Relaxed structures from a DFT study of Rh(CH3C(CH2)CH3)F5 adsorbed on Al/Rh-terminated RhAl(110)

They can include metastable forms and reference structures, such as a clean host or a free molecule. Learned potentials proposed many of the starting structures, and made any amorphous part.

A slab (Al56C4F5H8Rh57), relaxed in rev-vdW-DF2 with the first 56 atoms held:
130
Lattice="14.6469 0 0 -4.8823 12.0831 0 0 0 27.5" pbc="T T F"
Al 3.662 0 6
Al 10.985 0 6
Rh 1.221 0.863 6
Rh 8.544 0.863 6
Al 6.103 1.726 6
Al 13.426 1.726 6
Rh 3.662 2.589 6
Rh 10.985 2.589 6
Al 1.221 3.452 6
Al 8.544 3.452 6
Rh -1.221 4.315 6
Rh 6.103 4.315 6
Al 3.662 5.178 6
Al 10.985 5.178 6
Rh 1.221 6.042 6
Rh 8.544 6.042 6
Al -1.221 6.905 6
Al 6.103 6.905 6
Rh 3.662 7.768 6
Rh 10.985 7.768 6
Al 1.221 8.631 6
Al 8.544 8.631 6
Rh -1.221 9.494 6
Rh 6.103 9.494 6
Al -3.662 10.357 6
Al 3.662 10.357 6
Rh 1.221 11.22 6
Rh 8.544 11.22 6
Al 0 0 8.114
Al 7.323 0 8.114
Rh 4.882 0.863 8.114
Rh 12.206 0.863 8.114
Al 2.441 1.726 8.114
Al 9.765 1.726 8.114
Rh 0 2.589 8.114
Rh 7.323 2.589 8.114
Al 4.882 3.452 8.114
Al 12.206 3.452 8.114
Rh 2.441 4.315 8.114
Rh 9.765 4.315 8.114
Al 0 5.178 8.114
Al 7.323 5.178 8.114
Rh -2.441 6.042 8.114
Rh 4.882 6.042 8.114
Al 2.441 6.905 8.114
Al 9.765 6.905 8.114
Rh 0 7.768 8.114
Rh 7.323 7.768 8.114
Al -2.441 8.631 8.114
Al 4.882 8.631 8.114
Rh 2.441 9.494 8.114
Rh 9.765 9.494 8.114
Al 0 10.357 8.114
Al 7.323 10.357 8.114
Rh -2.441 11.22 8.114
Rh 4.882 11.22 8.114
Al 3.664 -0.001 10.232
Al 10.981 0.003 10.235
Rh 1.217 0.851 10.174
Rh 8.539 0.869 10.182
Al 6.097 1.733 10.244
Al 13.412 1.718 10.233
Rh 3.672 2.583 10.181
Rh 10.98 2.589 10.183
Al 1.198 3.45 10.206
Al 8.537 3.454 10.242
Rh -1.214 4.316 10.203
Rh 6.101 4.309 10.188
Al 3.676 5.183 10.216
Al 10.989 5.175 10.237
Rh 1.217 6.048 10.216
Rh 8.551 6.042 10.184
Al -1.216 6.899 10.239
Al 6.121 6.911 10.225
Rh 3.657 7.769 10.201
Rh 10.991 7.763 10.182
Al 1.221 8.63 10.233
Al 8.55 8.629 10.235
Rh -1.225 9.499 10.176
Rh 6.108 9.497 10.178
Al -3.664 10.351 10.235
Al 3.666 10.363 10.227
Rh 1.22 11.223 10.174
Rh 8.542 11.217 10.183
Rh 2.446 4.281 12.121
Rh 4.882 0.865 12.24
Rh 12.184 0.852 12.245
Rh -0.004 2.535 12.205
Rh 9.763 4.314 12.244
Rh -2.432 6.025 12.247
Rh 4.935 6.046 12.189
Rh -0.005 7.774 12.228
Rh 7.345 7.781 12.245
Rh 2.448 9.525 12.223
Rh 9.769 9.486 12.242
Rh -2.443 11.205 12.24
Rh 4.881 11.234 12.239
Rh 7.298 2.603 12.255
Al 7.324 0.016 12.416
Al 2.446 1.683 12.354
Al 9.745 1.735 12.423
Al 12.199 3.443 12.405
Al 7.335 5.179 12.412
Al 9.776 6.897 12.425
Al -2.443 8.617 12.413
Al 4.908 8.659 12.376
Al 0.002 10.363 12.399
Al 7.325 10.358 12.427
Al 9.751 12.059 12.417
Al 2.444 6.949 12.52
Al -0.006 5.203 12.634
Al 4.856 3.441 12.693
F 0.725 4.655 14.184
F 4.069 3.783 14.308
F 2.836 6.775 14.272
Rh 2.606 5.029 15.431
H 5.126 5.772 15.617
H 4.018 7.879 16.113
C 4.486 5.269 16.349
F 1.236 6 16.34
F 2.327 3.416 16.414
H 4.777 4.257 16.64
C 3.591 7.52 17.056
H 2.552 7.866 17.143
C 3.667 6.033 17.197
H 4.16 7.962 17.892
H 3.095 4.362 18.441
C 3.115 5.456 18.461
H 2.103 5.836 18.651
H 3.763 5.795 19.29

A slab (Al56C4F5H8Rh57), relaxed in rev-vdW-DF2 with the first 56 atoms held:
130
Lattice="14.6469 0 0 -4.8823 12.0831 0 0 0 27.5" pbc="T T F"
Al 3.662 0 6
Al 10.985 0 6
Rh 1.221 0.863 6
Rh 8.544 0.863 6
Al 6.103 1.726 6
Al 13.426 1.726 6
Rh 3.662 2.589 6
Rh 10.985 2.589 6
Al 1.221 3.452 6
Al 8.544 3.452 6
Rh -1.221 4.315 6
Rh 6.103 4.315 6
Al 3.662 5.178 6
Al 10.985 5.178 6
Rh 1.221 6.042 6
Rh 8.544 6.042 6
Al -1.221 6.905 6
Al 6.103 6.905 6
Rh 3.662 7.768 6
Rh 10.985 7.768 6
Al 1.221 8.631 6
Al 8.544 8.631 6
Rh -1.221 9.494 6
Rh 6.103 9.494 6
Al -3.662 10.357 6
Al 3.662 10.357 6
Rh 1.221 11.22 6
Rh 8.544 11.22 6
Al 0 0 8.114
Al 7.323 0 8.114
Rh 4.882 0.863 8.114
Rh 12.206 0.863 8.114
Al 2.441 1.726 8.114
Al 9.765 1.726 8.114
Rh 0 2.589 8.114
Rh 7.323 2.589 8.114
Al 4.882 3.452 8.114
Al 12.206 3.452 8.114
Rh 2.441 4.315 8.114
Rh 9.765 4.315 8.114
Al 0 5.178 8.114
Al 7.323 5.178 8.114
Rh -2.441 6.042 8.114
Rh 4.882 6.042 8.114
Al 2.441 6.905 8.114
Al 9.765 6.905 8.114
Rh 0 7.768 8.114
Rh 7.323 7.768 8.114
Al -2.441 8.631 8.114
Al 4.882 8.631 8.114
Rh 2.441 9.494 8.114
Rh 9.765 9.494 8.114
Al 0 10.357 8.114
Al 7.323 10.357 8.114
Rh -2.441 11.22 8.114
Rh 4.882 11.22 8.114
Al 3.658 0.001 10.233
Al 10.983 0.01 10.233
Rh 1.216 0.861 10.176
Rh 8.549 0.859 10.199
Al 6.088 1.721 10.222
Al 13.412 1.734 10.231
Rh 3.659 2.581 10.179
Rh 10.985 2.586 10.19
Al 8.499 3.428 10.183
Al 1.217 3.452 10.238
Rh -1.213 4.315 10.23
Rh 6.096 4.324 10.189
Al 3.669 5.18 10.228
Al 11.017 5.202 10.187
Rh 1.215 6.041 10.22
Rh 8.543 6.048 10.177
Al -1.202 6.905 10.222
Al 6.119 6.896 10.239
Rh 3.67 7.77 10.178
Rh 10.978 7.78 10.189
Al 1.228 8.632 10.242
Al 8.545 8.617 10.237
Rh -1.217 9.499 10.181
Rh 6.102 9.498 10.171
Al -3.665 10.361 10.232
Al 3.664 10.358 10.231
Rh 1.22 11.217 10.186
Rh 8.544 11.214 10.169
Rh 9.734 4.321 12.07
Rh 4.869 0.858 12.242
Rh 12.204 0.861 12.223
Rh -0.019 2.579 12.234
Rh 7.282 2.586 12.187
Rh 2.469 4.314 12.223
Rh 4.914 6.033 12.246
Rh -2.456 6.092 12.162
Rh -0.033 7.838 12.229
Rh 7.328 7.754 12.231
Rh 2.464 9.492 12.245
Rh 9.756 9.502 12.235
Rh -2.448 11.238 12.241
Rh 4.884 11.219 12.233
Al 2.429 1.738 12.407
Al 4.884 3.457 12.412
Al 2.481 6.906 12.373
Al 4.905 8.629 12.4
Al -2.467 8.674 12.373
Al 0.002 10.372 12.417
Al 7.318 10.353 12.387
Al 2.436 12.081 12.393
Al 9.755 12.08 12.399
Al 9.765 1.728 12.608
Al 0.048 5.112 12.571
Al 12.167 3.451 12.669
Al 9.749 6.905 12.656
Al 7.339 5.169 12.791
F -0.183 5.864 14.108
F 9.559 2.079 14.34
F 11.847 3.814 14.426
F 9.983 6.535 14.375
F 7.711 4.837 14.543
Rh 9.781 4.291 14.655
H 10.662 1.679 16.526
H 8.115 2.166 16.503
H 11.797 3.023 16.834
C 9.959 4.95 16.754
H 10.979 5.331 16.846
C 9.702 3.587 16.86
H 7.544 3.821 16.872
H 9.153 5.68 16.865
C 10.817 2.606 17.096
C 8.31 3.07 17.101
H 10.831 2.332 18.166
H 8.208 2.78 18.162

A slab (Al56C4F5H8Rh57), relaxed in rev-vdW-DF2 with the first 56 atoms held:
130
Lattice="14.6469 0 0 -4.8823 12.0831 0 0 0 27.5" pbc="T T F"
Al 3.662 0 6
Al 10.985 0 6
Rh 1.221 0.863 6
Rh 8.544 0.863 6
Al 6.103 1.726 6
Al 13.426 1.726 6
Rh 3.662 2.589 6
Rh 10.985 2.589 6
Al 1.221 3.452 6
Al 8.544 3.452 6
Rh -1.221 4.315 6
Rh 6.103 4.315 6
Al 3.662 5.178 6
Al 10.985 5.178 6
Rh 1.221 6.042 6
Rh 8.544 6.042 6
Al -1.221 6.905 6
Al 6.103 6.905 6
Rh 3.662 7.768 6
Rh 10.985 7.768 6
Al 1.221 8.631 6
Al 8.544 8.631 6
Rh -1.221 9.494 6
Rh 6.103 9.494 6
Al -3.662 10.357 6
Al 3.662 10.357 6
Rh 1.221 11.22 6
Rh 8.544 11.22 6
Al 0 0 8.114
Al 7.323 0 8.114
Rh 4.882 0.863 8.114
Rh 12.206 0.863 8.114
Al 2.441 1.726 8.114
Al 9.765 1.726 8.114
Rh 0 2.589 8.114
Rh 7.323 2.589 8.114
Al 4.882 3.452 8.114
Al 12.206 3.452 8.114
Rh 2.441 4.315 8.114
Rh 9.765 4.315 8.114
Al 0 5.178 8.114
Al 7.323 5.178 8.114
Rh -2.441 6.042 8.114
Rh 4.882 6.042 8.114
Al 2.441 6.905 8.114
Al 9.765 6.905 8.114
Rh 0 7.768 8.114
Rh 7.323 7.768 8.114
Al -2.441 8.631 8.114
Al 4.882 8.631 8.114
Rh 2.441 9.494 8.114
Rh 9.765 9.494 8.114
Al 0 10.357 8.114
Al 7.323 10.357 8.114
Rh -2.441 11.22 8.114
Rh 4.882 11.22 8.114
Al 3.662 -0.001 10.233
Rh 1.222 0.864 10.178
Rh 8.541 0.871 10.169
Al 6.097 1.728 10.232
Al 13.434 1.734 10.228
Rh 3.66 2.588 10.179
Rh 10.986 2.592 10.177
Al 1.22 3.453 10.234
Al 8.546 3.452 10.231
Rh -1.22 4.318 10.179
Rh 6.102 4.312 10.173
Al 3.647 5.173 10.224
Al 10.989 5.178 10.234
Rh 1.218 6.041 10.183
Rh 8.551 6.037 10.17
Al -1.222 6.904 10.234
Al 6.095 6.91 10.228
Rh 3.67 7.773 10.209
Rh 10.988 7.767 10.175
Al 1.211 8.622 10.23
Al 8.543 8.637 10.237
Rh -1.22 9.492 10.18
Al 3.663 10.345 10.228
Al -3.653 10.362 10.227
Rh 1.217 11.222 10.173
Rh 8.54 11.219 10.202
Al 6.105 12.081 10.242
Rh 6.095 9.49 10.283
Rh 4.871 0.864 12.239
Rh 12.225 0.907 12.222
Rh 0.01 2.602 12.239
Rh 7.316 2.595 12.239
Rh 2.429 4.303 12.243
Rh 9.774 4.311 12.241
Rh -2.439 6.041 12.241
Rh 4.858 6.001 12.203
Rh 7.38 7.686 12.209
Rh -0.017 7.753 12.244
Rh 2.393 9.494 12.202
Rh 9.809 9.5 12.221
Rh -2.429 11.226 12.24
Rh 4.8 11.31 12.206
Al 0.031 0.022 12.397
Al 7.276 0.029 12.378
Al 2.436 1.726 12.432
Al 9.76 1.748 12.406
Al 4.868 3.435 12.419
Al 12.219 3.473 12.424
Al 7.337 5.143 12.373
Al 0.001 5.176 12.435
Al 2.424 6.891 12.406
Al 9.794 6.898 12.398
Al -2.429 8.633 12.424
Al -0.013 10.352 12.42
Al 7.367 10.387 12.48
Al 4.878 8.55 12.764
F 4.478 9.789 14.1
F 5.923 7.844 14.235
F 7.293 10.385 14.274
H 8.269 8.107 15.647
Rh 5.997 9.412 15.615
H 9.021 10.392 16.041
C 7.512 8.228 16.43
F 5.661 11.095 16.473
F 4.719 8.469 16.683
H 7.011 7.318 16.771
C 8.512 10.478 17.009
H 8.028 11.463 17.078
C 7.511 9.383 17.237
H 9.27 10.423 17.809
H 6.043 8.627 18.636
C 6.819 9.397 18.567
H 6.366 10.38 18.754
H 7.578 9.22 19.349

A slab (Al56C4F5H8Rh57), relaxed in rev-vdW-DF2 with the first 56 atoms held:
130
Lattice="14.6469 0 0 -4.8823 12.0831 0 0 0 27.5" pbc="T T F"
Al 3.662 0 6
Al 10.985 0 6
Rh 1.221 0.863 6
Rh 8.544 0.863 6
Al 6.103 1.726 6
Al 13.426 1.726 6
Rh 3.662 2.589 6
Rh 10.985 2.589 6
Al 1.221 3.452 6
Al 8.544 3.452 6
Rh -1.221 4.315 6
Rh 6.103 4.315 6
Al 3.662 5.178 6
Al 10.985 5.178 6
Rh 1.221 6.042 6
Rh 8.544 6.042 6
Al -1.221 6.905 6
Al 6.103 6.905 6
Rh 3.662 7.768 6
Rh 10.985 7.768 6
Al 1.221 8.631 6
Al 8.544 8.631 6
Rh -1.221 9.494 6
Rh 6.103 9.494 6
Al -3.662 10.357 6
Al 3.662 10.357 6
Rh 1.221 11.22 6
Rh 8.544 11.22 6
Al 0 0 8.114
Al 7.323 0 8.114
Rh 4.882 0.863 8.114
Rh 12.206 0.863 8.114
Al 2.441 1.726 8.114
Al 9.765 1.726 8.114
Rh 0 2.589 8.114
Rh 7.323 2.589 8.114
Al 4.882 3.452 8.114
Al 12.206 3.452 8.114
Rh 2.441 4.315 8.114
Rh 9.765 4.315 8.114
Al 0 5.178 8.114
Al 7.323 5.178 8.114
Rh -2.441 6.042 8.114
Rh 4.882 6.042 8.114
Al 2.441 6.905 8.114
Al 9.765 6.905 8.114
Rh 0 7.768 8.114
Rh 7.323 7.768 8.114
Al -2.441 8.631 8.114
Al 4.882 8.631 8.114
Rh 2.441 9.494 8.114
Rh 9.765 9.494 8.114
Al 0 10.357 8.114
Al 7.323 10.357 8.114
Rh -2.441 11.22 8.114
Rh 4.882 11.22 8.114
Rh 1.23 0.865 10.179
Rh 8.537 0.87 10.17
Al 6.109 1.713 10.224
Al 13.425 1.715 10.228
Rh 3.66 2.598 10.173
Rh 10.985 2.583 10.184
Al 8.556 3.43 10.225
Al 1.225 3.451 10.236
Rh -1.207 4.307 10.184
Rh 6.097 4.318 10.167
Al 3.658 5.18 10.233
Al 10.996 5.165 10.227
Rh 1.221 6.043 10.188
Rh 8.552 6.025 10.162
Al -1.217 6.903 10.234
Al 6.102 6.912 10.229
Rh 3.66 7.765 10.19
Rh 10.987 7.768 10.183
Rh -1.222 9.492 10.189
Rh 6.103 9.48 10.196
Al 3.652 10.349 10.214
Rh 1.227 11.211 10.215
Rh 8.562 11.205 10.189
Al -1.225 12.078 10.227
Al 6.138 12.08 10.233
Al 1.229 8.632 10.254
Al 8.526 8.647 10.253
Al -3.673 10.348 10.254
Rh 4.848 0.871 12.213
Rh 12.197 0.857 12.237
Rh 0.007 2.576 12.241
Rh 7.312 2.583 12.199
Rh 2.439 4.313 12.247
Rh 9.786 4.287 12.217
Rh -2.408 6.019 12.236
Rh 4.871 6.046 12.223
Rh 7.439 7.572 12.206
Rh 0.002 7.762 12.249
Rh -2.454 11.234 12.245
Rh 4.842 11.285 12.171
Rh 9.802 9.374 12.257
Rh 2.495 9.491 12.278
Al 2.437 1.735 12.403
Al 12.209 3.413 12.4
Al 4.883 3.454 12.383
Al 7.331 5.114 12.365
Al 0.013 5.16 12.421
Al 9.828 6.822 12.391
Al 2.451 6.912 12.412
Al -2.444 8.621 12.403
Al 4.914 8.717 12.444
Al 0.001 10.346 12.39
Al 9.71 12.061 12.366
Al 7.29 0.004 12.616
Al 9.766 1.693 12.821
Al 6.793 10.723 13.669
F 6.262 8.848 13.77
F 8.447 10.246 14.009
F 2.137 12.005 14.403
F 9.642 1.88 14.519
Rh 4.015 11.197 14.741
H 1.733 8.882 15.233
F 6.07 10.932 15.26
H 4.136 8.034 15.703
H 1.19 10.407 15.991
C 1.844 9.535 16.117
C 3.284 9.922 16.329
C 4.221 8.76 16.529
H 5.268 9.074 16.616
C 3.616 11.214 16.81
H 1.488 8.959 16.991
H 2.825 11.943 17.01
H 4.565 11.381 17.326
H 3.945 8.223 17.455
